Relaxed surfaces of K6MnSe4 (P63mc)

Miller indices refer to the conventional cell with roughly a = 10.3 Å, c = 7.9 Å. A slab's termination, or an adsorbate's site, needn't be the most stable one. Unless it was free, the lattice is the bulk crystal's, which may come from another functional.

A (20-21) slab (72 K, 12 Mn and 48 Se atoms), relaxed in r2SCAN+rVV10 with the first 50 atoms held:
132
Lattice="18.701 0 0 -5.5715 19.64 0 0 0 26.8247" pbc="T T F"
Mn 10.68 3.03 11.345
Mn 7.895 12.85 11.345
K 14.195 1.065 11.63
K 12.639 6.548 11.63
K 11.409 10.885 11.63
K 9.854 16.368 11.63
K 8.166 0.091 11.743
K 6.998 4.211 11.743
K 5.38 9.911 11.743
K 4.212 14.031 11.743
K 0.007 2.345 11.971
K -1.549 7.828 11.971
K -2.779 12.165 11.971
K -4.335 17.648 11.971
K 8.127 7.611 12.421
K 5.341 17.431 12.421
Se 11.177 0.967 12.799
Se 10.02 5.047 12.799
Se 8.392 10.787 12.799
Se 7.234 14.867 12.799
Se 5.109 6.755 13.224
Se 2.323 16.575 13.224
K 3.267 4.006 13.255
Se 0.203 5.363 13.289
K 2.098 8.126 13.255
K 0.481 13.826 13.255
Se -2.583 15.183 13.289
K -0.688 17.946 13.255
Se 2.298 0.652 13.45
Se -0.488 10.472 13.45
Se 6.271 1.779 13.931
Se 16.088 2.36 13.874
K 13.066 3.707 13.874
Se 14.931 6.44 13.874
Se 3.485 11.599 13.931
Se 13.302 12.18 13.874
K 10.28 13.527 13.874
Se 12.145 16.26 13.874
Mn 16.748 4.751 14.553
Mn 13.963 14.571 14.553
K 9.335 2.648 14.973
K 13.87 9.24 15.03
K 6.549 12.468 14.973
K 11.084 19.06 15.03
Mn 4.116 1.168 15.195
Mn 1.33 10.988 15.195
K 6.075 4.686 15.479
K 4.845 9.022 15.479
K 3.289 14.506 15.479
K 2.059 18.842 15.479
K 1.941 2.97 7.874
K 0.394 8.395 7.918
K -0.845 12.79 7.874
K -2.392 18.215 7.918
K 14.922 1.937 8.096
K 13.714 6.185 8.096
K 12.136 11.757 8.096
K 10.928 16.005 8.096
K 6.545 4.387 8.208
K 5.086 9.523 8.208
K 3.759 14.207 8.208
K 2.3 19.343 8.208
Se 17.854 2.738 8.949
Se 15.068 12.558 8.949
Se 16.631 7.035 8.951
Se 13.845 16.855 8.951
Se 11.7 8.624 9.224
Se 8.914 18.444 9.224
K 14.776 9.494 9.313
K 11.99 19.314 9.313
K 11.484 0.285 9.437
K 9.923 5.788 9.438
K 8.698 10.105 9.437
K 7.137 15.608 9.438
Se 8.852 2.511 9.531
Se 6.861 7.252 9.482
Se 6.066 12.331 9.531
Se 4.075 17.072 9.482
Se 3.933 4.211 9.941
Se 2.772 8.305 9.944
Se 1.148 14.031 9.941
Se -0.014 18.125 9.944
Se 12.846 3.644 10.007
Se 10.06 13.464 10.007
K 0.834 5.547 10.137
K -1.952 15.367 10.137
Mn 4.622 6.617 10.657
Mn 1.836 16.437 10.657
K 16.003 4.538 11.092
K 13.217 14.358 11.092
K 4.526 1.287 11.239
K 1.741 11.107 11.239
K 0.458 2.505 15.642
K -1.08 7.929 15.642
K -2.328 12.325 15.642
K -3.866 17.749 15.642
K 12.22 0.558 15.904
K 10.693 5.942 15.903
K 9.434 10.378 15.904
K 7.907 15.762 15.903
Se 3.514 3.16 16.654
Se 1.863 8.976 16.654
Se 0.728 12.98 16.654
Se -0.922 18.796 16.654
K 1.675 5.78 16.87
K -1.111 15.6 16.87
Se 12.408 3.52 17.032
Se 17.304 4.909 16.996
Se 9.622 13.34 17.032
Se 14.518 14.729 16.996
K 15.458 2.397 17.184
K 14.415 6.079 17.184
K 12.673 12.217 17.184
K 11.629 15.899 17.184
Se 11.51 8.569 17.565
Se 8.724 18.389 17.565
Se 9.576 0.521 17.705
Se 8.422 4.585 17.705
Se 6.79 10.341 17.705
Se 5.637 14.405 17.705
K 6.515 1.848 17.774
Se 15.592 9.727 17.789
K 3.729 11.668 17.774
Se 12.807 19.547 17.789
Mn 10.221 2.9 18.013
Mn 7.435 12.72 18.013
K 2.671 0.758 18.568
Mn 13.511 9.141 18.599
K -0.115 10.578 18.568
Mn 10.726 18.961 18.599
K 8.432 7.697 18.816
K 5.646 17.517 18.815

A (10-12) slab (48 K, 8 Mn and 32 Se atoms, net moment 2.1 μB), relaxed in r2SCAN+rVV10 with the first 34 atoms held:
88
Lattice="10.2075 0 0 0 19.3381 0 0 0 29.8257" pbc="T T F"
K 2.85 7.688 12.416
K 7.358 7.688 12.416
Se 5.104 9.968 12.561
Mn 5.104 12.526 12.833
Se 0 9.287 12.868
K 0 18.546 12.943
K 0 5.489 12.996
Se 5.104 2.082 13.351
K 5.104 16.025 13.38
Se 2.983 13.326 14.049
Se 7.224 13.326 14.049
Se 0 2.312 14.062
K 0 12.201 14.416
K 2.963 0.077 14.883
K 7.245 0.077 14.883
K 2.85 3.721 14.943
K 7.358 3.721 14.943
K 2.963 10.18 15.075
K 7.245 10.18 15.075
Mn 0 8.245 15.22
Se 2.121 6.806 15.445
Se 8.087 6.806 15.445
K 2.254 15.77 15.997
K 7.954 15.77 15.997
Se 0 18.05 16.143
Mn 0 1.27 16.414
Se 5.104 17.369 16.45
K 5.104 7.29 16.525
K 5.104 13.57 16.577
Se 0 10.164 16.933
K 0 4.769 16.962
Se 2.121 2.07 17.631
Se 8.087 2.07 17.631
Se 5.104 10.394 17.644
K 2.744 6.837 7.578
K 7.463 6.837 7.578
K 2.812 13.077 7.94
K 7.395 13.077 7.94
Se 2.155 9.885 8.324
Se 8.053 9.885 8.324
Mn 0 11 8.558
K 2.32 19.194 8.676
K 7.887 19.194 8.676
Se 0 1.835 9.122
Se 5.104 1.016 9.292
K 5.104 10.233 9.424
Mn 0 4.181 9.637
Se 0 13.27 9.582
K 5.104 16.856 9.611
K 0 7.894 9.978
Se 2.095 5.35 10.295
Se 8.112 5.35 10.295
Se 5.104 13.522 10.337
K 5.104 3.953 10.449
K 2.2 11.305 11.418
K 8.007 11.305 11.418
K 2.187 14.939 11.408
K 8.02 14.939 11.408
K 2.231 2.072 11.515
K 7.977 2.072 11.515
Mn 5.104 0.148 11.659
Se 2.961 18.004 11.764
Se 7.247 18.004 11.764
K 5.104 0.966 18.097
K 2.037 7.932 18.55
K 8.171 7.932 18.55
K 2.247 11.705 18.575
K 7.96 11.705 18.575
K 2.187 18.299 18.69
K 8.021 18.299 18.69
Mn 5.104 16.303 18.844
Se 3.029 14.808 19.047
Se 7.179 14.808 19.047
Se 5.104 6.744 19.605
K 0 15.265 19.719
K 2.85 4.52 19.893
K 7.357 4.52 19.893
Se 0 5.742 20.014
Mn 5.104 9.172 20.005
K 0 1.906 20.155
Se 5.104 18.227 20.463
K 5.104 12.565 20.6
Se 2.997 9.827 20.98
Se 7.211 9.827 20.98
Se 0 18.106 21.075
K 0 8.437 21.783
K 2.734 16.833 21.907
K 7.473 16.833 21.907

A (21-32) slab (72 K, 12 Mn and 48 Se atoms, net moment 1.1 μB), relaxed in r2SCAN+rVV10 with the first 76 atoms held:
132
Lattice="12.8676 0 0 -3.3269 21.6122 0 0 0 32.5292" pbc="T T F"
Mn 9.785 4.922 12.037
K 6.295 11.56 12.017
K 7.758 21.341 12.039
Se 4.918 8.506 12.063
K 11.209 8.681 12.413
K 7.958 1.53 12.563
Se 2.872 4.97 12.835
Se 10.988 2.818 12.901
K 0.727 14.726 12.864
Se 7.303 15.114 12.91
K 4.178 2.066 13.238
K -2.489 16.408 13.22
Se 3.575 13.322 13.331
K 9.421 12.663 13.535
K 3.945 16.796 13.493
Se 5.275 19.825 13.462
K 6.26 5.314 13.629
Mn 3.352 7.332 13.732
K -0.174 5.702 13.902
Se 1.189 8.717 13.892
Se 9.305 6.565 13.957
K -1.534 19.762 14.284
K 7.036 8.747 14.581
Mn 5.737 13.941 14.58
Se 0.869 17.525 14.605
K 2.246 20.579 14.559
K 7.16 17.7 14.955
K 3.91 10.549 15.105
K 0.005 2.133 15.406
Se 6.939 11.837 15.443
Se -1.177 13.989 15.377
Se 6.581 2.521 15.452
K 9.657 3.814 15.762
K 0.129 11.085 15.781
Se 2.853 0.729 15.873
K 3.223 4.202 16.035
Se 4.554 7.232 16.004
K 8.699 0.07 16.077
K 2.211 14.333 16.171
Mn -0.697 16.351 16.274
K 8.645 14.721 16.444
Se 10.008 17.736 16.434
Se 5.257 15.584 16.499
K 10.612 7.169 16.826
Mn 5.015 1.347 17.122
Se 0.147 4.931 17.147
K 1.525 7.986 17.101
K 2.987 17.766 17.123
K 6.439 5.106 17.497
K -0.139 19.568 17.647
Se 10.969 1.395 17.92
K 8.824 11.151 17.948
Se 2.533 11.54 17.994
Se 2.89 20.856 17.985
K 5.608 12.833 18.304
K 8.948 20.104 18.323
Se -1.196 9.748 18.415
Se 0.505 16.251 18.546
K 4.651 9.089 18.62
K -0.826 13.221 18.577
K 1.49 1.739 18.713
Mn 11.449 3.758 18.816
K 7.923 2.127 18.986
Se 4.535 2.991 19.041
Se 9.287 5.142 18.976
K 6.563 16.187 19.368
K -2.524 17.005 19.643
K 2.266 5.173 19.665
Mn 0.966 10.366 19.664
Se 8.966 13.95 19.689
K 2.39 14.125 20.039
K -0.861 6.975 20.189
Se 2.169 8.262 20.527
Se 6.92 10.414 20.462
K 4.775 20.17 20.491
Se -1.516 20.559 20.537
K 5.681 18.238 7.849
Se -0.736 18.906 8.054
K 0.923 16.243 8.249
K 8.991 19.901 8.177
K 2.223 19.919 8.352
Se 8.319 16.773 8.495
K 6.617 1.759 9.225
K 10.22 2.981 9.446
Se 5.695 21.182 9.38
Mn -2.312 17.438 9.53
K 9.296 13.827 9.777
K -0.935 21.31 10.051
Se 3.589 17.603 10.151
K 4.864 5.772 10.412
Se 11.493 5.965 10.479
Se -1.018 15.502 10.478
K 8.311 7.767 10.683
K 5.099 14.838 10.676
Se 7.611 4.313 10.766
K 1.474 7.292 10.918
Se 9.192 10.779 11.046
K 0.611 3.567 11.101
Mn 4.187 19.942 11.138
K 7.116 17.889 11.211
Se 2.007 21.35 11.3
K 0.549 18.281 11.38
Se -2.837 19.241 11.441
K 2.494 10.767 11.853
K 8.156 7.714 20.495
K 4.675 0.175 20.69
Se 7.631 18.746 20.893
K 11.426 0.503 21.104
Se -0.233 3.634 21.059
K 0.604 18.119 21.218
K 10.378 11.083 21.307
Mn 7.385 12.775 21.351
Se 0.544 12.067 21.497
Se 5.242 14.169 21.47
K 3.751 11.01 21.76
K 9.748 4.041 21.941
K 5.618 3.339 22.189
Mn 9.794 19.334 22.213
Se 8.293 1.274 22.431
K 8.151 15.808 22.633
K 1.569 1.51 22.767
K -1.402 14.15 22.914
Se -1.852 17.3 23.009
Se 3.15 19.096 23.131
Se 8.637 12.745 23.411
K 3.614 15.922 23.446
Mn 3.132 21.518 23.532
K 6.403 19.424 23.71
Se 4.439 1.114 23.982
Se 9.153 20.987 24.082
K -0.506 19.887 24.485
K 10.392 1.395 24.941

A (11-22) slab (48 K, 8 Mn and 32 Se atoms), relaxed in r2SCAN+rVV10 with the first 36 atoms held:
88
Lattice="12.8676 0 0 0 17.6799 0 0 0 27.3264" pbc="T T F"
Se 2.853 1.722 11.413
Se 9.287 7.118 11.413
K 12.007 9.314 11.351
K 5.573 17.206 11.351
K 8.227 10.141 11.596
K 1.793 16.379 11.596
K 8.699 1.301 11.959
K 2.266 7.539 11.959
Mn 5.015 2.947 12.079
Mn 11.449 5.893 12.079
Se 10.969 3.445 12.704
Se 4.535 5.395 12.704
K 0.838 13.023 12.655
K 7.272 13.497 12.655
Se 10.63 11.787 13.146
Se 4.196 14.733 13.146
K 1.49 4.183 13.155
K 7.923 4.657 13.155
K 4.053 11.442 13.331
K 10.487 15.077 13.331
Se 6.217 1.722 13.995
Se 12.651 7.118 13.995
K 3.188 0.474 14.459
K 9.622 8.366 14.459
Se 6.902 10.562 14.52
Se 0.468 15.958 14.52
K 12.275 1.301 14.704
K 5.841 7.539 14.704
K 12.748 10.141 15.067
K 6.314 16.379 15.067
Mn 9.064 11.787 15.186
Mn 2.63 14.733 15.186
K 4.887 4.183 15.762
K 11.32 4.657 15.762
Se 2.15 12.285 15.811
Se 8.584 14.235 15.811
K 7.81 0.478 8.197
K 1.377 8.362 8.198
K 4.083 1.302 8.446
Se 10.68 1.535 8.373
Se 4.246 7.305 8.373
K 10.517 7.538 8.446
Se 11.633 10.427 8.393
Se 5.199 16.093 8.393
K 4.754 10.256 8.516
K 11.188 16.264 8.517
Mn 0.484 11.799 9.393
Mn 6.917 14.721 9.393
K 9.609 4.098 9.593
K 3.175 4.742 9.593
Se 6.745 12.317 9.801
K 10.047 12.894 9.763
K 3.613 13.626 9.763
Se 0.311 14.203 9.801
K 12.854 2.651 10.127
Se 6.524 2.891 10.101
Se 0.09 5.949 10.101
K 6.42 6.189 10.127
Se 2.178 10.649 10.836
Se 8.612 15.871 10.836
K 5.53 13.095 16.108
K 11.964 13.425 16.108
K 8.194 2.612 16.376
K 1.76 6.228 16.376
Se 1.969 2.864 16.486
Se 8.403 5.976 16.486
Se 10.295 10.492 17.136
Se 3.862 16.028 17.136
Se 11.017 1.703 17.672
Se 4.583 7.137 17.672
K 7.215 9.556 17.689
K 3.774 10.201 17.654
K 10.208 16.318 17.654
K 0.781 16.964 17.689
K 4.408 1.315 17.895
K 10.842 7.525 17.895
Mn 0.115 3.111 18.077
Mn 6.549 5.729 18.077
K 8.946 12.86 18.783
K 2.512 13.66 18.783
Se 6.31 3.521 19.061
Se 12.743 5.319 19.061
Se 5.709 12.127 19.186
Se 12.142 14.392 19.186
K 12.383 11.375 19.344
K 5.949 15.144 19.344
K 9.64 3.945 19.533
K 3.206 4.895 19.533

A (11-21) slab (72 K, 12 Mn and 48 Se atoms), relaxed in r2SCAN+rVV10 with the first 54 atoms held:
132
Lattice="17.6799 0 0 0 18.701 0 0 0 28.8887" pbc="T T F"
K 7.539 1.549 12.056
K 16.379 10.899 12.056
Se 10.562 0.488 12.236
Se 2.947 5.865 12.178
Se 1.722 9.839 12.236
Se 11.787 15.216 12.178
K 6.237 6.061 12.306
K 15.077 15.412 12.306
K 16.379 1.224 12.556
K 7.539 10.574 12.556
K 4.183 2.801 12.738
K 13.023 12.152 12.738
K 17.206 7.252 13.082
K 8.366 16.603 13.082
K 13.023 2.353 13.426
K 4.183 11.703 13.426
Mn 2.947 8.021 13.582
Mn 11.787 17.371 13.582
Se 15.958 4.241 13.651
Se 7.118 13.592 13.651
Se 5.395 8.681 14.013
Se 14.235 18.032 14.013
K 10.141 4.831 14.195
K 1.301 14.182 14.195
Se 14.733 9.148 14.317
Se 5.893 18.498 14.317
Se 7.118 3.77 14.374
K 11.442 9.344 14.444
Se 15.958 13.121 14.374
K 2.602 18.694 14.444
K 1.301 4.506 14.694
K 10.141 13.856 14.694
K 13.497 6.084 14.876
K 4.657 15.434 14.876
K 9.314 1.184 15.22
K 0.474 10.535 15.22
K 4.657 5.635 15.564
K 13.497 14.986 15.564
Mn 5.893 1.953 15.721
Mn 14.733 11.303 15.721
Se 1.722 7.524 15.789
Se 10.562 16.874 15.789
Se 3.445 2.613 16.151
Se 12.285 11.963 16.151
K 7.539 8.114 16.333
K 16.379 17.464 16.333
Se 11.787 3.079 16.455
Se 10.562 7.053 16.512
Se 2.947 12.43 16.455
Se 1.722 16.403 16.512
K 15.077 3.276 16.583
K 6.237 12.626 16.583
K 16.379 7.788 16.832
K 7.539 17.139 16.832
K 16.453 4.203 7.886
K 14.84 9.225 7.909
K 7.613 13.553 7.886
K 6 18.575 7.909
Se 11.791 8.663 8.243
Se 2.951 18.014 8.243
Se 1.795 3.614 8.28
Se 10.635 12.964 8.28
K 17.532 0.464 8.458
K 8.692 9.815 8.458
K 4.874 4.905 8.719
K 12.998 5.819 8.708
K 13.714 14.255 8.719
K 4.159 15.17 8.708
Mn 2.988 1.622 9.361
Mn 11.828 10.972 9.361
Se 6.995 7.259 9.523
Se 15.835 16.609 9.523
K 1.421 6.871 9.6
K 10.261 16.221 9.6
Se 5.441 2.107 9.927
Se 14.281 11.457 9.927
Se 14.556 2.678 10.002
Se 15.907 6.604 10.016
Se 5.716 12.029 10.002
Se 7.067 15.954 10.016
K 11.325 2.849 10.264
K 2.485 12.2 10.264
K 9.945 7.382 10.558
K 1.105 16.733 10.558
K 4.693 8.957 10.676
K 13.533 18.307 10.676
K 0.47 3.882 11.112
K 9.31 13.233 11.112
K 13.413 8.508 11.246
K 4.573 17.859 11.246
Mn 14.717 4.775 11.432
Mn 5.877 14.125 11.432
Se 1.716 1.022 11.676
Se 10.556 10.373 11.676
Se 12.252 5.427 11.919
Se 3.412 14.777 11.919
K 12.923 0.154 16.833
K 4.083 9.504 16.833
K 8.521 4.402 17.227
K 17.361 13.752 17.227
K 1.136 1.105 17.542
K 9.976 10.456 17.542
K 13.301 8.736 17.61
K 4.461 18.086 17.61
Mn 11.847 5.203 17.916
Mn 3.007 14.553 17.916
Se 7.047 1.531 18.04
Se 15.887 10.882 18.04
Se 14.266 5.823 18.241
Se 5.426 15.173 18.241
Se 16.038 0.864 18.767
Se 6.034 6.167 18.803
K 2.559 6.686 18.824
Se 7.198 10.214 18.767
Se 14.874 15.517 18.803
K 11.399 16.036 18.824
K 10.183 1.613 18.925
K 4.665 3.323 18.869
K 1.343 10.963 18.925
K 13.505 12.673 18.869
K 9.128 7.368 19.582
Mn 5.655 8.499 19.641
K 0.288 16.719 19.582
Mn 14.495 17.85 19.641
Se 10.518 4.616 20.008
Se 1.678 13.967 20.008
K 13.527 3.04 20.082
K 4.688 12.391 20.082
Se 3.49 9.232 20.318
Se 12.33 18.583 20.318
K 7.661 3.822 20.713
K 16.501 13.172 20.713
